Relaxed crystal structures

Ba11In6O3 (I4/mcm), relaxed in r2SCAN+rVV10:
{"group": "I4/mcm", "cell": {"a": 15.368, "c": 11.136}, "sites": [["Ba", "4c", 0, 0, 0], ["Ba", "8h", 0.2311, 0.7311, 0], ["Ba", "16i", 0.1261, 0.1261, 0.25], ["Ba", "16l", 0.1252, 0.6252, 0.2963], ["In", "8h", 0.0657, 0.5657, 0], ["In", "16k", 0.0008, 0.7571, 0], ["O", "4a", 0, 0, 0.25], ["O", "8e", 0.25, 0.25, 0.25]]}

BaIn4 (I4/mmm), relaxed in r2SCAN+rVV10:
{"group": "I4/mmm", "cell": {"a": 4.97, "c": 12.01}, "sites": [["Ba", "2a", 0, 0, 0], ["In", "4d", 0, 0.5, 0.25], ["In", "4e", 0, 0, 0.3829]]}

BaIn (Cmcm), relaxed in r2SCAN+rVV10:
{"group": "Cmcm", "cell": {"a": 8.164, "b": 12.579, "c": 5.521}, "sites": [["Ba", "4c", 0, 0.1281, 0.25], ["Ba", "4c", 0, 0.6802, 0.25], ["In", "8g", 0.198, 0.424, 0.25]]}

Ba5In (C2/m), relaxed in r2SCAN+rVV10:
{"group": "C2/m", "cell": {"a": 15.228, "b": 4.446, "c": 10.686, "beta": 113.92}, "sites": [["Ba", "2a", 0, 0, 0], ["Ba", "4i", 0.3407, 0, 0.2263], ["Ba", "4i", 0.3698, 0, 0.6275], ["In", "2c", 0, 0, 0.5]]}

Ba4O3 (R-3m), relaxed in r2SCAN+rVV10:
{"group": "R-3m", "cell": {"a": 3.923, "c": 40.604}, "sites": [["Ba", "6c", 0, 0, 0.1139], ["Ba", "6c", 0, 0, 0.3712], ["O", "3a", 0, 0, 0], ["O", "6c", 0, 0, 0.252]]}

Ba9In3O2 (P-3m1), relaxed in r2SCAN+rVV10:
{"group": "P-3m1", "cell": {"a": 7.824, "c": 9.602}, "sites": [["Ba", "3e", 0.5, 0, 0], ["Ba", "6i", 0.173, 0.827, 0.3237], ["In", "1a", 0, 0, 0], ["In", "2d", "1/3", "2/3", 0.6637], ["O", "2d", "1/3", "2/3", 0.1672]]}

Ba2In (Pnma), relaxed in r2SCAN+rVV10:
{"group": "Pnma", "cell": {"a": 8.04, "b": 5.901, "c": 10.888}, "sites": [["Ba", "4c", 0.0204, 0.25, 0.1943], ["Ba", "4c", 0.1802, 0.25, 0.5752], ["In", "4c", 0.2327, 0.25, 0.8966]]}

Ba3In2 (C2/c), relaxed in r2SCAN+rVV10:
{"group": "C2/c", "cell": {"a": 9.502, "b": 9.423, "c": 9.697, "beta": 109.05}, "sites": [["Ba", "4e", 0, 0.1637, 0.25], ["Ba", "8f", 0.2054, 0.4608, 0.9693], ["In", "8f", 0.0972, 0.2133, 0.6619]]}

BaIn2 (Imma), relaxed in r2SCAN+rVV10:
{"group": "Imma", "cell": {"a": 5.245, "b": 8.553, "c": 8.531}, "sites": [["Ba", "4e", 0, 0.25, 0.0496], ["In", "8h", 0, 0.0687, 0.6609]]}

Ba9In4 (I4/m), relaxed in r2SCAN+rVV10:
{"group": "I4/m", "cell": {"a": 13.96, "c": 5.951}, "sites": [["Ba", "2a", 0, 0, 0], ["Ba", "8h", 0.1163, 0.3701, 0], ["Ba", "8h", 0.3119, 0.6087, 0], ["In", "8h", 0.0994, 0.7618, 0]]}
